Relaxed point defects in MgCdGeTe4 (I-4)

Each is one defect in a periodic cell, named by the atoms that it adds and removes. Nearby atoms may have rearranged, and its site needn't be the most stable one. Unless it was free, the lattice is the bulk crystal's, which may come from another functional.

Ta in place of one Ge atom (Cd8Ge7Mg8TaTe32, charge +1), loosely relaxed in r2SCAN+rVV10:
56
Lattice="-12.3096 0 0 0 -12.3096 0 -6.1548 -6.1548 12.1065" pbc="T T T"
Mg -6.167 -12.303 0.009
Ge -9.229 -9.245 0.023
Mg -6.147 -6.161 0.045
Mg -0.002 -6.15 0.004
Ge -3.11 -3.054 0.025
Te -10.484 -10.907 1.615
Te -4.307 -10.9 1.609
Te -7.978 -7.624 1.633
Te -1.869 -7.594 1.582
Te -10.427 -4.74 1.6
Te -7.997 -1.441 1.595
Te -1.814 -1.415 1.602
Te -4.313 -4.706 1.653
Cd -12.26 -9.159 2.89
Cd -12.352 -3.164 2.884
Cd -6.145 -9.278 3
Cd -6.164 -3.056 3
Te -4.544 -13.522 4.422
Te -7.802 -11.081 4.422
Te -10.707 -7.378 4.439
Te -4.566 -7.422 4.45
Te -13.935 -4.923 4.42
Te -7.765 -4.891 4.437
Te -10.712 -13.683 4.491
Te -13.898 -10.914 4.524
Mg -3.158 -3.133 5.95
Ge -6.178 -12.316 6.049
Mg -9.148 -9.157 5.971
Ta -12.299 -12.309 6.07
Ge -12.327 -6.151 6.068
Ge -6.168 -6.154 6.06
Mg -9.167 -3.16 6.137
Mg -3.147 -9.147 6.156
Te -13.688 -13.936 7.614
Te -10.925 -10.682 7.621
Te -7.361 -13.966 7.693
Te -4.948 -10.685 7.67
Te -13.515 -7.807 7.702
Te -7.406 -7.774 7.689
Te -11.095 -4.512 7.677
Te -4.884 -4.541 7.654
Cd -15.36 -6.154 9.07
Cd -9.274 -6.163 9.074
Cd -9.147 -12.357 9.167
Cd -15.461 -12.261 9.166
Te -13.771 -16.637 10.52
Te -7.639 -16.644 10.48
Te -17.017 -14.152 10.521
Te -10.874 -14.117 10.5
Te -13.743 -10.506 10.507
Te -7.615 -10.441 10.535
Te -16.994 -7.985 10.463
Te -10.884 -7.975 10.512
Ge -9.258 -15.409 12.094
Ge -15.381 -9.226 12.09
Mg -6.149 -6.162 12.06

Ta in place of one Ge atom (Cd8Ge7Mg8TaTe32, atomic moments summing to 0.7 μB), loosely relaxed in r2SCAN+rVV10:
56
Lattice="-12.3096 0 0 0 -12.3096 0 -6.1548 -6.1548 12.1065" pbc="T T T"
Mg -6.167 -12.298 0.012
Ge -9.232 -9.253 0.017
Mg -6.142 -6.166 0.023
Mg -0.002 -6.149 0.003
Ge -3.114 -3.046 0.024
Te -10.489 -10.902 1.631
Te -4.32 -10.902 1.615
Te -7.963 -7.621 1.619
Te -1.866 -7.585 1.576
Te -10.432 -4.734 1.6
Te -4.329 -4.703 1.643
Te -7.994 -1.439 1.595
Te -1.811 -1.42 1.613
Cd -12.296 -9.181 2.906
Cd -12.324 -3.135 2.915
Cd -6.141 -9.268 3.008
Cd -6.163 -3.048 3.011
Te -4.534 -13.532 4.434
Te -7.789 -11.081 4.421
Te -10.705 -7.393 4.426
Te -13.929 -4.915 4.414
Te -7.767 -4.887 4.437
Te -10.687 -13.677 4.486
Te -13.931 -10.913 4.501
Te -4.563 -7.425 4.468
Mg -9.176 -9.186 5.99
Mg -3.122 -3.119 5.988
Ta -12.305 -12.303 6.088
Ge -6.172 -12.318 6.055
Mg -3.127 -9.181 6.127
Ge -12.325 -6.165 6.053
Ge -6.174 -6.154 6.062
Mg -9.185 -3.131 6.107
Te -4.882 -4.54 7.648
Te -13.688 -13.97 7.653
Te -7.37 -13.963 7.695
Te -4.942 -10.683 7.674
Te -10.92 -10.641 7.652
Te -13.516 -7.815 7.695
Te -7.42 -7.781 7.676
Te -11.095 -4.518 7.659
Cd -15.449 -12.287 9.145
Cd -9.166 -12.332 9.146
Cd -15.355 -6.156 9.054
Cd -9.275 -6.161 9.065
Te -13.767 -16.652 10.516
Te -7.635 -16.656 10.483
Te -17.029 -14.146 10.521
Te -10.869 -14.121 10.48
Te -13.747 -10.505 10.497
Te -7.616 -10.443 10.539
Te -16.988 -7.976 10.471
Te -10.89 -7.957 10.512
Ge -9.262 -15.41 12.095
Ge -15.373 -9.229 12.091
Mg -6.146 -6.161 12.079

Ta in place of one Ge atom (Cd8Ge7Mg8TaTe32, charge +1), relaxed in HSE06:
56
Lattice="-12.3096 0 0 0 -12.3096 0 -6.1548 -6.1548 12.1065" pbc="T T T"
Mg -6.166 -12.304 0.009
Ge -9.228 -9.243 0.018
Mg -6.148 -6.16 0.046
Mg -0.001 -6.148 0.002
Ge -3.106 -3.058 0.021
Te -10.482 -10.885 1.601
Te -4.308 -10.883 1.596
Te -7.982 -7.635 1.623
Te -1.868 -7.598 1.574
Te -10.425 -4.725 1.591
Te -4.31 -4.691 1.64
Te -7.999 -1.451 1.586
Te -1.813 -1.435 1.589
Cd -12.262 -9.153 2.899
Cd -12.354 -3.169 2.895
Cd -6.147 -9.278 3.009
Cd -6.166 -3.056 3.006
Te -4.552 -13.521 4.431
Te -7.792 -11.088 4.44
Te -10.706 -7.368 4.441
Te -13.933 -4.937 4.427
Te -10.725 -13.669 4.507
Te -13.886 -10.929 4.542
Te -4.569 -7.416 4.459
Te -7.763 -4.896 4.452
Mg -3.156 -3.135 5.949
Mg -9.152 -9.156 5.971
Ta -12.3 -12.313 6.07
Ge -6.172 -12.317 6.053
Ge -12.324 -6.156 6.06
Ge -6.165 -6.154 6.059
Mg -9.168 -3.155 6.138
Mg -3.149 -9.149 6.155
Te -13.678 -13.919 7.595
Te -10.936 -10.701 7.6
Te -4.887 -4.549 7.643
Te -7.357 -13.954 7.683
Te -4.952 -10.692 7.665
Te -13.515 -7.792 7.687
Te -7.405 -7.762 7.674
Te -11.097 -4.529 7.661
Cd -15.36 -6.154 9.074
Cd -9.276 -6.165 9.078
Cd -9.144 -12.358 9.169
Cd -15.468 -12.265 9.17
Te -13.777 -16.637 10.529
Te -7.647 -16.637 10.484
Te -17.019 -14.162 10.53
Te -10.861 -14.121 10.514
Te -13.753 -10.503 10.515
Te -7.618 -10.437 10.537
Te -16.986 -7.99 10.476
Te -10.88 -7.982 10.524
Ge -9.251 -15.406 12.096
Ge -15.377 -9.227 12.09
Mg -6.15 -6.159 12.058

Ta in place of one Ge atom (Cd8Ge7Mg8TaTe32, atomic moments summing to 0.7 μB), relaxed in HSE06:
56
Lattice="-12.3096 0 0 0 -12.3096 0 -6.1548 -6.1548 12.1065" pbc="T T T"
Mg -6.167 -12.302 0.014
Ge -9.238 -9.244 0.02
Mg -6.148 -6.162 0.018
Mg -0.002 -6.147 0.001
Ge -3.103 -3.056 0.024
Te -10.486 -10.876 1.616
Te -4.318 -10.878 1.595
Te -7.971 -7.633 1.61
Te -1.863 -7.596 1.566
Te -10.437 -4.723 1.586
Te -4.326 -4.692 1.63
Te -7.996 -1.456 1.58
Te -1.812 -1.444 1.6
Cd -12.309 -9.192 2.942
Cd -12.312 -3.126 2.947
Cd -6.14 -9.265 3.019
Cd -6.173 -3.058 3.018
Te -4.555 -13.532 4.438
Te -7.774 -11.08 4.439
Te -10.711 -7.383 4.43
Te -13.924 -4.927 4.42
Te -10.679 -13.677 4.505
Te -13.932 -10.924 4.522
Te -4.564 -7.409 4.472
Te -7.767 -4.899 4.46
Mg -9.187 -9.188 5.997
Ge -12.321 -6.159 6.049
Mg -3.116 -3.112 5.985
Ta -12.302 -12.311 6.078
Ge -6.167 -12.315 6.061
Mg -3.122 -9.184 6.12
Ge -6.168 -6.155 6.061
Mg -9.188 -3.124 6.112
Te -13.67 -13.976 7.625
Te -10.94 -10.645 7.624
Te -4.891 -4.544 7.633
Te -7.364 -13.946 7.691
Te -4.939 -10.694 7.67
Te -13.522 -7.786 7.68
Te -7.408 -7.771 7.661
Te -11.089 -4.539 7.656
Cd -15.431 -12.306 9.118
Cd -9.184 -12.318 9.121
Cd -9.271 -6.172 9.068
Cd -15.363 -6.148 9.058
Te -7.645 -16.65 10.493
Te -13.785 -16.646 10.539
Te -17.019 -14.151 10.529
Te -10.853 -14.124 10.496
Te -13.764 -10.504 10.5
Te -7.623 -10.445 10.541
Te -16.983 -7.978 10.483
Te -10.877 -7.97 10.532
Ge -9.254 -15.402 12.094
Ge -15.376 -9.234 12.088
Mg -6.148 -6.159 12.081
